Relaxed structures from a DFT study of an adlayer of SiH on Ru(10-15)

They can include metastable forms and reference structures, such as a clean host or a free molecule. Learned potentials proposed many of the starting structures, and made any amorphous part.

A slab (H12Ru80Si12), relaxed in rev-vdW-DF2 with the first 40 atoms held:
104
Lattice="12.5651 0 0 -1.1695 10.7792 0 0 0 25" pbc="T T F"
Ru 6.883 0.747 6
Ru 6.591 3.442 6
Ru 6.299 6.136 6
Ru 6.006 8.831 6
Ru 0.308 0.034 6.134
Ru 0.016 2.728 6.134
Ru -0.276 5.423 6.134
Ru -0.569 8.118 6.134
Ru 4.544 1.856 6.803
Ru 4.252 4.551 6.803
Ru 3.96 7.246 6.803
Ru 3.667 9.941 6.803
Ru 10.535 1.143 6.937
Ru 10.242 3.838 6.937
Ru 9.95 6.533 6.937
Ru 9.657 9.227 6.937
Ru 2.498 0.271 7.607
Ru 2.205 2.966 7.607
Ru 1.913 5.661 7.607
Ru 1.621 8.355 7.607
Ru 8.196 2.252 7.741
Ru 7.903 4.947 7.741
Ru 7.611 7.642 7.741
Ru 7.318 10.337 7.741
Ru 0.159 1.381 8.411
Ru -0.134 4.075 8.411
Ru -0.426 6.77 8.411
Ru -0.718 9.465 8.411
Ru 6.149 0.667 8.544
Ru 5.857 3.362 8.544
Ru 5.564 6.057 8.544
Ru 5.272 8.752 8.544
Ru 10.385 2.49 9.214
Ru 10.092 5.185 9.214
Ru 9.8 7.88 9.214
Ru 9.508 10.574 9.214
Ru 3.81 1.777 9.348
Ru 3.518 4.471 9.348
Ru 3.225 7.166 9.348
Ru 2.933 9.861 9.348
Ru 8.312 0.902 9.991
Ru 8.02 3.597 9.991
Ru 7.727 6.292 9.991
Ru 7.435 8.987 9.991
Ru 1.749 0.19 10.181
Ru 1.456 2.885 10.181
Ru 1.164 5.58 10.181
Ru 0.872 8.275 10.181
Ru 5.994 2.014 10.809
Ru 5.702 4.708 10.809
Ru 5.409 7.403 10.809
Ru 5.117 10.098 10.809
Ru 11.984 1.3 10.958
Ru 11.692 3.995 10.958
Ru 11.399 6.69 10.958
Ru 11.107 9.384 10.958
Ru 3.944 0.428 11.55
Ru 3.652 3.123 11.55
Ru 3.359 5.818 11.55
Ru 3.067 8.513 11.55
Ru 9.578 2.403 11.709
Ru 9.286 5.097 11.709
Ru 8.993 7.792 11.709
Ru 8.701 10.487 11.709
Ru 7.518 0.816 12.538
Ru 7.225 3.511 12.538
Ru 6.933 6.206 12.538
Ru 6.641 8.901 12.538
Ru 1.696 1.547 12.586
Ru 1.404 4.242 12.585
Ru 1.112 6.937 12.587
Ru 0.819 9.632 12.586
Ru 5.274 1.937 13.278
Ru 11.748 2.638 13.265
Ru 4.982 4.631 13.278
Ru 11.455 5.332 13.265
Ru 4.69 7.326 13.278
Ru 11.163 8.027 13.265
Ru 4.397 10.021 13.278
Ru 10.871 10.722 13.265
Si 9.932 1.078 13.76
Si 9.64 3.773 13.761
Si 9.348 6.468 13.761
Si 9.055 9.162 13.761
Si 3.453 0.375 14.025
Si 3.16 3.07 14.025
Si 2.868 5.765 14.025
Si 2.576 8.46 14.025
Si 0.57 1.425 14.713
Si 0.278 4.12 14.712
Si -0.015 6.815 14.713
Si -0.307 9.509 14.712
H 9.193 0.997 15.065
H 8.9 3.692 15.065
H 8.608 6.387 15.065
H 8.315 9.082 15.065
H 3.163 0.344 15.508
H 2.87 3.039 15.509
H 2.577 5.732 15.509
H 2.286 8.428 15.509
H 1.017 1.473 16.139
H 0.725 4.167 16.139
H 0.431 6.862 16.139
H 0.14 9.558 16.139

A slab (H12Ru80Si12), relaxed in rev-vdW-DF2 with the first 40 atoms held:
104
Lattice="12.5651 0 0 -1.1695 10.7792 0 0 0 25" pbc="T T F"
Ru 6.883 0.747 6
Ru 6.591 3.442 6
Ru 6.299 6.136 6
Ru 6.006 8.831 6
Ru 0.308 0.034 6.134
Ru 0.016 2.728 6.134
Ru -0.276 5.423 6.134
Ru -0.569 8.118 6.134
Ru 4.544 1.856 6.803
Ru 4.252 4.551 6.803
Ru 3.96 7.246 6.803
Ru 3.667 9.941 6.803
Ru 10.535 1.143 6.937
Ru 10.242 3.838 6.937
Ru 9.95 6.533 6.937
Ru 9.657 9.227 6.937
Ru 2.498 0.271 7.607
Ru 2.205 2.966 7.607
Ru 1.913 5.661 7.607
Ru 1.621 8.355 7.607
Ru 8.196 2.252 7.741
Ru 7.903 4.947 7.741
Ru 7.611 7.642 7.741
Ru 7.318 10.337 7.741
Ru 0.159 1.381 8.411
Ru -0.134 4.075 8.411
Ru -0.426 6.77 8.411
Ru -0.718 9.465 8.411
Ru 6.149 0.667 8.544
Ru 5.857 3.362 8.544
Ru 5.564 6.057 8.544
Ru 5.272 8.752 8.544
Ru 10.385 2.49 9.214
Ru 10.092 5.185 9.214
Ru 9.8 7.88 9.214
Ru 9.508 10.574 9.214
Ru 3.81 1.777 9.348
Ru 3.518 4.471 9.348
Ru 3.225 7.166 9.348
Ru 2.933 9.861 9.348
Ru 8.306 0.903 9.981
Ru 8.01 3.598 9.982
Ru 7.719 6.289 9.982
Ru 7.429 8.985 9.982
Ru 1.75 0.191 10.182
Ru 1.455 2.887 10.182
Ru 1.164 5.58 10.182
Ru 0.874 8.273 10.182
Ru 5.995 2.006 10.823
Ru 5.697 4.708 10.804
Ru 5.408 7.41 10.823
Ru 5.125 10.098 10.841
Ru 11.983 1.292 10.977
Ru 11.691 3.99 10.97
Ru 11.398 6.695 10.97
Ru 11.104 9.391 10.977
Ru 3.944 0.424 11.557
Ru 3.644 3.117 11.555
Ru 3.349 5.821 11.556
Ru 3.064 8.519 11.558
Ru 8.721 10.489 11.64
Ru 9.584 2.424 11.666
Ru 9.277 5.096 11.701
Ru 9.004 7.772 11.666
Ru 7.221 3.52 12.533
Ru 6.93 6.196 12.533
Ru 7.545 0.828 12.606
Ru 1.681 1.542 12.588
Ru 1.386 4.237 12.591
Ru 1.091 6.938 12.591
Ru 6.669 8.894 12.605
Ru 0.801 9.633 12.588
Ru 5.267 1.939 13.292
Ru 11.707 2.632 13.299
Ru 4.981 4.631 13.273
Ru 11.429 5.33 13.276
Ru 4.682 7.321 13.291
Ru 11.123 8.023 13.299
Ru 4.385 10.018 13.309
Ru 10.808 10.715 13.335
Si 9.862 1.074 13.655
Si 8.987 9.151 13.656
Si 9.604 3.771 13.758
Si 9.312 6.462 13.758
Si 3.447 0.371 14.028
Si 3.152 3.065 14.022
Si 2.855 5.763 14.022
Si 2.566 8.459 14.027
H 8.418 0.919 14.363
H 7.549 8.993 14.368
Si 0.579 1.431 14.719
Si 0.259 4.121 14.722
Si -0.034 6.807 14.724
Si -0.298 9.506 14.72
H 8.843 3.687 15.051
H 8.552 6.38 15.052
H 3.155 0.346 15.512
H 2.874 3.043 15.508
H 2.581 5.729 15.508
H 2.279 8.423 15.512
H 1.009 1.488 16.149
H 0.711 4.179 16.146
H 0.413 6.846 16.151
H 0.133 9.542 16.151

A slab (H12Ru80Si12), relaxed in rev-vdW-DF2 with the first 40 atoms held:
104
Lattice="12.5651 0 0 -1.1695 10.7792 0 0 0 25" pbc="T T F"
Ru 6.883 0.747 6
Ru 6.591 3.442 6
Ru 6.299 6.136 6
Ru 6.006 8.831 6
Ru 0.308 0.034 6.134
Ru 0.016 2.728 6.134
Ru -0.276 5.423 6.134
Ru -0.569 8.118 6.134
Ru 4.544 1.856 6.803
Ru 4.252 4.551 6.803
Ru 3.96 7.246 6.803
Ru 3.667 9.941 6.803
Ru 10.535 1.143 6.937
Ru 10.242 3.838 6.937
Ru 9.95 6.533 6.937
Ru 9.657 9.227 6.937
Ru 2.498 0.271 7.607
Ru 2.205 2.966 7.607
Ru 1.913 5.661 7.607
Ru 1.621 8.355 7.607
Ru 8.196 2.252 7.741
Ru 7.903 4.947 7.741
Ru 7.611 7.642 7.741
Ru 7.318 10.337 7.741
Ru 0.159 1.381 8.411
Ru -0.134 4.075 8.411
Ru -0.426 6.77 8.411
Ru -0.718 9.465 8.411
Ru 6.149 0.667 8.544
Ru 5.857 3.362 8.544
Ru 5.564 6.057 8.544
Ru 5.272 8.752 8.544
Ru 10.385 2.49 9.214
Ru 10.092 5.185 9.214
Ru 9.8 7.88 9.214
Ru 9.508 10.574 9.214
Ru 3.81 1.777 9.348
Ru 3.518 4.471 9.348
Ru 3.225 7.166 9.348
Ru 2.933 9.861 9.348
Ru 8.312 0.904 10.001
Ru 8.029 3.596 9.982
Ru 7.728 6.29 10.002
Ru 7.439 8.989 9.996
Ru 1.741 0.189 10.172
Ru 1.457 2.884 10.178
Ru 1.159 5.577 10.161
Ru 0.875 8.279 10.167
Ru 5.991 2.017 10.794
Ru 5.703 4.708 10.798
Ru 5.409 7.401 10.816
Ru 5.116 10.097 10.815
Ru 11.683 3.994 10.945
Ru 11.375 6.69 10.897
Ru 11.993 1.3 10.955
Ru 11.098 9.383 10.951
Ru 3.925 0.419 11.543
Ru 3.641 3.124 11.547
Ru 3.336 5.823 11.542
Ru 3.064 8.511 11.554
Ru 9.592 2.399 11.716
Ru 9.296 5.106 11.712
Ru 8.994 7.787 11.72
Ru 8.704 10.489 11.729
Ru 7.522 0.795 12.541
Ru 6.94 6.226 12.54
Ru 1.007 6.924 12.459
Ru 6.641 8.901 12.538
Ru 1.693 1.548 12.587
Ru 7.289 3.518 12.595
Ru 1.384 4.269 12.61
Ru 0.809 9.606 12.609
Ru 11.503 5.359 13.172
Ru 11.222 8.006 13.184
Ru 5.248 1.917 13.304
Ru 11.771 2.664 13.261
Ru 4.947 4.651 13.305
Ru 4.676 7.329 13.279
Ru 4.392 10.009 13.281
Ru 10.908 10.713 13.272
Si 9.981 1.081 13.769
Si 9.632 3.791 13.798
Si 9.46 6.484 13.804
Si 9.117 9.149 13.765
Si 3.438 0.359 14.041
Si 3.116 3.075 14.031
Si 2.802 5.788 14.027
Si 2.516 8.423 14.009
Si 0.575 1.439 14.724
Si 0.228 4.259 14.728
Si -0.311 9.371 14.728
Si 6.345 3.425 14.768
H 8.573 6.385 15.017
H 9.212 1.001 15.058
H 8.374 9.054 15.066
H 9.247 3.788 15.249
H 3.126 0.297 15.518
H 2.837 3.046 15.512
H 2.461 5.809 15.497
H 2.222 8.37 15.489
H 1.033 1.484 16.147
H 6.847 3.475 16.184
H 0.644 4.312 16.165
H 0.105 9.408 16.165

A slab (H12Ru80Si12), relaxed in rev-vdW-DF2 with the first 40 atoms held:
104
Lattice="12.5651 0 0 -1.1695 10.7792 0 0 0 25" pbc="T T F"
Ru 6.883 0.747 6
Ru 6.591 3.442 6
Ru 6.299 6.136 6
Ru 6.006 8.831 6
Ru 0.308 0.034 6.134
Ru 0.016 2.728 6.134
Ru -0.276 5.423 6.134
Ru -0.569 8.118 6.134
Ru 4.544 1.856 6.803
Ru 4.252 4.551 6.803
Ru 3.96 7.246 6.803
Ru 3.667 9.941 6.803
Ru 10.535 1.143 6.937
Ru 10.242 3.838 6.937
Ru 9.95 6.533 6.937
Ru 9.657 9.227 6.937
Ru 2.498 0.271 7.607
Ru 2.205 2.966 7.607
Ru 1.913 5.661 7.607
Ru 1.621 8.355 7.607
Ru 8.196 2.252 7.741
Ru 7.903 4.947 7.741
Ru 7.611 7.642 7.741
Ru 7.318 10.337 7.741
Ru 0.159 1.381 8.411
Ru -0.134 4.075 8.411
Ru -0.426 6.77 8.411
Ru -0.718 9.465 8.411
Ru 6.149 0.667 8.544
Ru 5.857 3.362 8.544
Ru 5.564 6.057 8.544
Ru 5.272 8.752 8.544
Ru 10.385 2.49 9.214
Ru 10.092 5.185 9.214
Ru 9.8 7.88 9.214
Ru 9.508 10.574 9.214
Ru 3.81 1.777 9.348
Ru 3.518 4.471 9.348
Ru 3.225 7.166 9.348
Ru 2.933 9.861 9.348
Ru 8.299 0.901 9.972
Ru 8.007 3.596 9.972
Ru 7.714 6.29 9.972
Ru 7.422 8.985 9.972
Ru 1.749 0.19 10.182
Ru 1.457 2.885 10.182
Ru 1.165 5.58 10.182
Ru 0.872 8.275 10.182
Ru 5.994 2.013 10.839
Ru 5.702 4.708 10.839
Ru 5.41 7.403 10.839
Ru 5.117 10.098 10.839
Ru 11.977 1.299 10.992
Ru 11.685 3.994 10.992
Ru 11.393 6.689 10.992
Ru 11.1 9.384 10.992
Ru 3.933 0.427 11.565
Ru 9.591 2.404 11.631
Ru 3.64 3.122 11.565
Ru 9.299 5.099 11.631
Ru 3.348 5.817 11.565
Ru 9.007 7.794 11.63
Ru 3.056 8.511 11.565
Ru 8.714 10.489 11.631
Ru 7.536 0.818 12.601
Ru 1.66 1.543 12.593
Ru 7.244 3.513 12.601
Ru 1.368 4.238 12.593
Ru 6.952 6.208 12.601
Ru 1.075 6.933 12.593
Ru 6.659 8.902 12.601
Ru 0.783 9.628 12.593
Ru 5.253 1.934 13.308
Ru 11.663 2.628 13.345
Ru 4.961 4.629 13.308
Ru 11.371 5.323 13.345
Ru 4.669 7.324 13.308
Ru 11.078 8.018 13.345
Ru 4.376 10.019 13.308
Ru 10.786 10.712 13.345
Si 9.831 1.067 13.65
Si 9.539 3.761 13.65
Si 9.246 6.456 13.65
Si 8.954 9.151 13.65
Si 3.429 0.372 14.026
Si 3.137 3.067 14.026
Si 2.844 5.762 14.026
Si 2.552 8.456 14.026
H 8.353 0.907 14.33
H 8.061 3.602 14.331
H 7.767 6.296 14.329
H 7.474 8.991 14.329
Si 0.562 1.424 14.73
Si 0.27 4.119 14.73
Si -0.022 6.813 14.73
Si -0.315 9.508 14.73
H 3.146 0.341 15.511
H 2.853 3.036 15.511
H 2.561 5.731 15.511
H 2.269 8.426 15.511
H 1.012 1.472 16.155
H 0.72 4.167 16.155
H 0.427 6.862 16.155
H 0.135 9.556 16.155

A slab (H14Ru80Si14), relaxed in rev-vdW-DF2 with the first 40 atoms held:
108
Lattice="12.5651 0 0 -1.1695 10.7792 0 0 0 25" pbc="T T F"
Ru 6.883 0.747 6
Ru 6.591 3.442 6
Ru 6.299 6.136 6
Ru 6.006 8.831 6
Ru 0.308 0.034 6.134
Ru 0.016 2.728 6.134
Ru -0.276 5.423 6.134
Ru -0.569 8.118 6.134
Ru 4.544 1.856 6.803
Ru 4.252 4.551 6.803
Ru 3.96 7.246 6.803
Ru 3.667 9.941 6.803
Ru 10.535 1.143 6.937
Ru 10.242 3.838 6.937
Ru 9.95 6.533 6.937
Ru 9.657 9.227 6.937
Ru 2.498 0.271 7.607
Ru 2.205 2.966 7.607
Ru 1.913 5.661 7.607
Ru 1.621 8.355 7.607
Ru 8.196 2.252 7.741
Ru 7.903 4.947 7.741
Ru 7.611 7.642 7.741
Ru 7.318 10.337 7.741
Ru 0.159 1.381 8.411
Ru -0.134 4.075 8.411
Ru -0.426 6.77 8.411
Ru -0.718 9.465 8.411
Ru 6.149 0.667 8.544
Ru 5.857 3.362 8.544
Ru 5.564 6.057 8.544
Ru 5.272 8.752 8.544
Ru 10.385 2.49 9.214
Ru 10.092 5.185 9.214
Ru 9.8 7.88 9.214
Ru 9.508 10.574 9.214
Ru 3.81 1.777 9.348
Ru 3.518 4.471 9.348
Ru 3.225 7.166 9.348
Ru 2.933 9.861 9.348
Ru 8.307 0.905 9.991
Ru 8.02 3.6 9.974
Ru 7.729 6.289 9.974
Ru 7.43 8.982 9.99
Ru 1.739 0.19 10.17
Ru 1.455 2.883 10.174
Ru 1.163 5.581 10.174
Ru 0.862 8.274 10.17
Ru 5.994 2.018 10.789
Ru 5.713 4.71 10.796
Ru 5.41 7.399 10.789
Ru 5.112 10.097 10.813
Ru 11.987 1.296 10.949
Ru 11.694 3.992 10.946
Ru 11.4 6.693 10.946
Ru 11.107 9.388 10.95
Ru 3.921 0.412 11.541
Ru 3.635 3.123 11.547
Ru 3.343 5.814 11.546
Ru 3.042 8.523 11.541
Ru 9.579 2.4 11.694
Ru 9.293 5.098 11.687
Ru 8.994 7.795 11.694
Ru 8.69 10.486 11.702
Ru 7.524 0.795 12.542
Ru 6.643 8.922 12.541
Ru 1.681 1.544 12.588
Ru 7.313 3.499 12.602
Ru 1.383 4.242 12.583
Ru 7.016 6.235 12.603
Ru 1.09 6.935 12.585
Ru 0.808 9.628 12.592
Ru 11.724 2.641 13.249
Ru 11.424 5.329 13.238
Ru 11.14 8.017 13.248
Ru 5.239 1.906 13.292
Ru 4.647 7.347 13.291
Ru 4.4 10.021 13.276
Ru 10.855 10.72 13.262
Ru 4.949 4.628 13.354
Si 9.928 1.073 13.759
Si 9.574 3.763 13.818
Si 9.281 6.463 13.819
Si 9.05 9.166 13.76
Si 3.433 0.366 14.037
Si 3.107 3.061 14.026
Si 2.812 5.762 14.026
Si 2.553 8.46 14.035
Si 0.546 1.429 14.704
Si 0.236 4.123 14.704
Si -0.051 6.804 14.703
Si -0.334 9.496 14.706
Si 6.382 3.301 14.773
Si 6.064 6.232 14.774
H 9.182 0.99 15.062
H 8.305 9.083 15.063
H 9.254 3.73 15.286
H 8.963 6.428 15.288
H 3.129 0.309 15.516
H 2.831 3.021 15.508
H 2.537 5.744 15.508
H 2.247 8.452 15.515
H 0.983 1.472 16.134
H 0.672 4.17 16.135
H 0.389 6.855 16.132
H 0.094 9.544 16.138
H 6.908 3.379 16.178
H 6.595 6.274 16.178

A slab (H14Ru80Si14), relaxed in rev-vdW-DF2 with the first 40 atoms held:
108
Lattice="12.5651 0 0 -1.1695 10.7792 0 0 0 25" pbc="T T F"
Ru 6.883 0.747 6
Ru 6.591 3.442 6
Ru 6.299 6.136 6
Ru 6.006 8.831 6
Ru 0.308 0.034 6.134
Ru 0.016 2.728 6.134
Ru -0.276 5.423 6.134
Ru -0.569 8.118 6.134
Ru 4.544 1.856 6.803
Ru 4.252 4.551 6.803
Ru 3.96 7.246 6.803
Ru 3.667 9.941 6.803
Ru 10.535 1.143 6.937
Ru 10.242 3.838 6.937
Ru 9.95 6.533 6.937
Ru 9.657 9.227 6.937
Ru 2.498 0.271 7.607
Ru 2.205 2.966 7.607
Ru 1.913 5.661 7.607
Ru 1.621 8.355 7.607
Ru 8.196 2.252 7.741
Ru 7.903 4.947 7.741
Ru 7.611 7.642 7.741
Ru 7.318 10.337 7.741
Ru 0.159 1.381 8.411
Ru -0.134 4.075 8.411
Ru -0.426 6.77 8.411
Ru -0.718 9.465 8.411
Ru 6.149 0.667 8.544
Ru 5.857 3.362 8.544
Ru 5.564 6.057 8.544
Ru 5.272 8.752 8.544
Ru 10.385 2.49 9.214
Ru 10.092 5.185 9.214
Ru 9.8 7.88 9.214
Ru 9.508 10.574 9.214
Ru 3.81 1.777 9.348
Ru 3.518 4.471 9.348
Ru 3.225 7.166 9.348
Ru 2.933 9.861 9.348
Ru 8.308 0.901 9.993
Ru 8.025 3.598 9.973
Ru 7.723 6.291 9.993
Ru 7.44 8.987 9.973
Ru 1.735 0.188 10.168
Ru 1.456 2.886 10.178
Ru 1.15 5.577 10.168
Ru 0.871 8.276 10.178
Ru 5.991 2.016 10.79
Ru 5.7 4.706 10.79
Ru 5.406 7.405 10.79
Ru 5.115 10.095 10.79
Ru 11.987 1.301 10.946
Ru 11.402 6.691 10.946
Ru 11.692 3.994 10.951
Ru 11.107 9.384 10.951
Ru 3.91 0.425 11.539
Ru 3.642 3.12 11.548
Ru 3.326 5.815 11.539
Ru 3.057 8.51 11.548
Ru 9.575 2.396 11.697
Ru 9.284 5.103 11.697
Ru 8.99 7.786 11.697
Ru 8.699 10.492 11.697
Ru 7.533 0.818 12.534
Ru 6.949 6.207 12.534
Ru 1.681 1.543 12.588
Ru 7.294 3.518 12.605
Ru 1.389 4.242 12.592
Ru 1.096 6.933 12.588
Ru 6.709 8.908 12.605
Ru 0.804 9.632 12.592
Ru 11.726 2.639 13.25
Ru 11.141 8.028 13.25
Ru 5.254 1.92 13.3
Ru 4.958 4.641 13.3
Ru 11.436 5.326 13.251
Ru 4.669 7.309 13.3
Ru 4.373 10.03 13.3
Ru 10.851 10.716 13.251
Si 9.931 1.077 13.764
Si 9.577 3.766 13.811
Si 9.347 6.467 13.764
Si 8.992 9.156 13.811
Si 3.117 3.063 14.02
Si 2.532 8.453 14.02
Si 3.441 0.372 14.055
Si 2.856 5.762 14.055
Si 0.543 1.423 14.703
Si 0.248 4.115 14.71
Si -0.041 6.812 14.703
Si -0.337 9.505 14.71
Si 6.352 3.417 14.773
Si 5.767 8.807 14.773
H 9.18 0.995 15.064
H 8.595 6.385 15.064
H 9.227 3.728 15.272
H 8.642 9.118 15.272
H 3.1 0.337 15.525
H 2.848 3.035 15.504
H 2.515 5.726 15.525
H 2.263 8.424 15.504
H 0.975 1.472 16.134
H 0.682 4.16 16.141
H 0.39 6.861 16.134
H 0.096 9.549 16.141
H 6.849 3.47 16.19
H 6.264 8.86 16.191

A slab (H14Ru80Si14), relaxed in rev-vdW-DF2 with the first 40 atoms held:
108
Lattice="12.5651 0 0 -1.1695 10.7792 0 0 0 25" pbc="T T F"
Ru 6.883 0.747 6
Ru 6.591 3.442 6
Ru 6.299 6.136 6
Ru 6.006 8.831 6
Ru 0.308 0.034 6.134
Ru 0.016 2.728 6.134
Ru -0.276 5.423 6.134
Ru -0.569 8.118 6.134
Ru 4.544 1.856 6.803
Ru 4.252 4.551 6.803
Ru 3.96 7.246 6.803
Ru 3.667 9.941 6.803
Ru 10.535 1.143 6.937
Ru 10.242 3.838 6.937
Ru 9.95 6.533 6.937
Ru 9.657 9.227 6.937
Ru 2.498 0.271 7.607
Ru 2.205 2.966 7.607
Ru 1.913 5.661 7.607
Ru 1.621 8.355 7.607
Ru 8.196 2.252 7.741
Ru 7.903 4.947 7.741
Ru 7.611 7.642 7.741
Ru 7.318 10.337 7.741
Ru 0.159 1.381 8.411
Ru -0.134 4.075 8.411
Ru -0.426 6.77 8.411
Ru -0.718 9.465 8.411
Ru 6.149 0.667 8.544
Ru 5.857 3.362 8.544
Ru 5.564 6.057 8.544
Ru 5.272 8.752 8.544
Ru 10.385 2.49 9.214
Ru 10.092 5.185 9.214
Ru 9.8 7.88 9.214
Ru 9.508 10.574 9.214
Ru 3.81 1.777 9.348
Ru 3.518 4.471 9.348
Ru 3.225 7.166 9.348
Ru 2.933 9.861 9.348
Ru 8.312 0.902 9.979
Ru 8.023 3.593 9.975
Ru 7.721 6.291 9.998
Ru 7.436 8.99 9.977
Ru 1.752 0.186 10.158
Ru 1.453 2.889 10.158
Ru 1.144 5.578 10.161
Ru 0.868 8.273 10.17
Ru 6.008 2.013 10.805
Ru 5.7 4.705 10.79
Ru 5.405 7.405 10.792
Ru 5.131 10.103 10.806
Ru 11.961 1.297 10.886
Ru 11.682 3.996 10.938
Ru 11.406 6.691 10.947
Ru 11.099 9.381 10.936
Ru 3.624 3.119 11.546
Ru 3.305 5.81 11.531
Ru 3.042 8.51 11.548
Ru 3.924 0.427 11.558
Ru 9.586 2.401 11.7
Ru 9.286 5.104 11.707
Ru 8.994 7.786 11.707
Ru 8.708 10.49 11.699
Ru 1.576 1.535 12.46
Ru 6.945 6.204 12.541
Ru 7.62 0.828 12.6
Ru 7.305 3.543 12.614
Ru 1.367 4.214 12.613
Ru 1.092 6.93 12.592
Ru 6.72 8.886 12.61
Ru 0.776 9.654 12.609
Ru 11.772 2.607 13.161
Ru 10.889 10.756 13.16
Ru 4.911 4.639 13.276
Ru 11.46 5.309 13.258
Ru 4.63 7.295 13.281
Ru 11.162 8.05 13.257
Ru 5.222 1.947 13.354
Ru 4.35 10.006 13.361
Si 9.628 3.755 13.813
Si 9.381 6.472 13.77
Si 9.041 9.179 13.811
Si 9.981 1.083 13.854
Si 3.313 0.402 14.017
Si 3.027 3.01 14.013
Si 2.489 8.461 14.028
Si 2.811 5.746 14.057
Si 0.223 3.966 14.721
Si -0.044 6.81 14.716
Si -0.392 9.646 14.72
Si 6.689 0.733 14.777
Si 6.333 3.592 14.777
Si 5.787 8.64 14.775
H 8.621 6.391 15.067
H 9.554 1.036 15.293
H 9.279 3.671 15.272
H 8.678 9.185 15.268
H 3.031 0.377 15.496
H 2.763 2.995 15.496
H 2.498 5.707 15.532
H 2.227 8.418 15.512
H 0.404 6.862 16.142
H 7.236 0.793 16.171
H 6.857 3.633 16.184
H 0.635 4.001 16.161
H 6.31 8.712 16.182
H 0.02 9.695 16.159

A slab (H14Ru80Si14), relaxed in rev-vdW-DF2 with the first 40 atoms held:
108
Lattice="12.5651 0 0 -1.1695 10.7792 0 0 0 25" pbc="T T F"
Ru 6.883 0.747 6
Ru 6.591 3.442 6
Ru 6.299 6.136 6
Ru 6.006 8.831 6
Ru 0.308 0.034 6.134
Ru 0.016 2.728 6.134
Ru -0.276 5.423 6.134
Ru -0.569 8.118 6.134
Ru 4.544 1.856 6.803
Ru 4.252 4.551 6.803
Ru 3.96 7.246 6.803
Ru 3.667 9.941 6.803
Ru 10.535 1.143 6.937
Ru 10.242 3.838 6.937
Ru 9.95 6.533 6.937
Ru 9.657 9.227 6.937
Ru 2.498 0.271 7.607
Ru 2.205 2.966 7.607
Ru 1.913 5.661 7.607
Ru 1.621 8.355 7.607
Ru 8.196 2.252 7.741
Ru 7.903 4.947 7.741
Ru 7.611 7.642 7.741
Ru 7.318 10.337 7.741
Ru 0.159 1.381 8.411
Ru -0.134 4.075 8.411
Ru -0.426 6.77 8.411
Ru -0.718 9.465 8.411
Ru 6.149 0.667 8.544
Ru 5.857 3.362 8.544
Ru 5.564 6.057 8.544
Ru 5.272 8.752 8.544
Ru 10.385 2.49 9.214
Ru 10.092 5.185 9.214
Ru 9.8 7.88 9.214
Ru 9.508 10.574 9.214
Ru 3.81 1.777 9.348
Ru 3.518 4.471 9.348
Ru 3.225 7.166 9.348
Ru 2.933 9.861 9.348
Ru 8.308 0.901 9.981
Ru 8.012 3.596 9.994
Ru 7.729 6.295 9.975
Ru 7.428 8.985 9.987
Ru 1.742 0.19 10.174
Ru 1.452 2.886 10.171
Ru 1.167 5.579 10.178
Ru 0.858 8.271 10.168
Ru 5.988 2.009 10.813
Ru 5.707 4.713 10.797
Ru 5.407 7.405 10.791
Ru 5.117 10.095 10.789
Ru 11.984 1.299 10.948
Ru 11.699 3.998 10.942
Ru 11.402 6.684 10.945
Ru 11.108 9.39 10.943
Ru 3.919 0.452 11.538
Ru 3.03 8.491 11.53
Ru 3.637 3.11 11.55
Ru 3.352 5.824 11.553
Ru 9.577 2.404 11.697
Ru 9.288 5.094 11.692
Ru 9 7.797 11.689
Ru 8.713 10.489 11.673
Ru 7.237 3.486 12.55
Ru 7.597 0.85 12.615
Ru 1.676 1.541 12.588
Ru 1.394 4.239 12.584
Ru 7.007 6.217 12.606
Ru 1.091 6.937 12.588
Ru 6.734 8.908 12.618
Ru 0.794 9.628 12.583
Ru 11.73 2.634 13.244
Ru 11.435 5.334 13.246
Ru 11.136 8.022 13.235
Ru 10.824 10.715 13.247
Ru 5.27 1.936 13.296
Ru 4.972 4.612 13.301
Ru 4.658 7.327 13.318
Ru 4.289 10.009 13.26
Si 9.878 1.092 13.824
Si 9.636 3.775 13.756
Si 9.278 6.454 13.811
Si 9.004 9.143 13.83
Si 3.411 0.377 14.037
Si 3.152 3.056 14.032
Si 2.828 5.76 14.021
Si 2.537 8.447 14.052
Si 6.145 10.225 14.561
Si 0.528 1.411 14.703
Si 0.257 4.117 14.695
Si -0.055 6.816 14.705
Si -0.351 9.506 14.699
Si 6.075 6.096 14.773
H 8.887 3.701 15.058
H 9.537 1.123 15.287
H 8.957 6.403 15.277
H 8.681 9.036 15.295
H 3.114 0.364 15.518
H 2.84 3.006 15.51
H 2.549 5.719 15.502
H 2.218 8.417 15.527
H 6.641 10.273 15.976
H 0.958 1.464 16.135
H 0.69 4.161 16.126
H 0.375 6.859 16.137
H 0.073 9.551 16.133
H 6.574 6.171 16.188
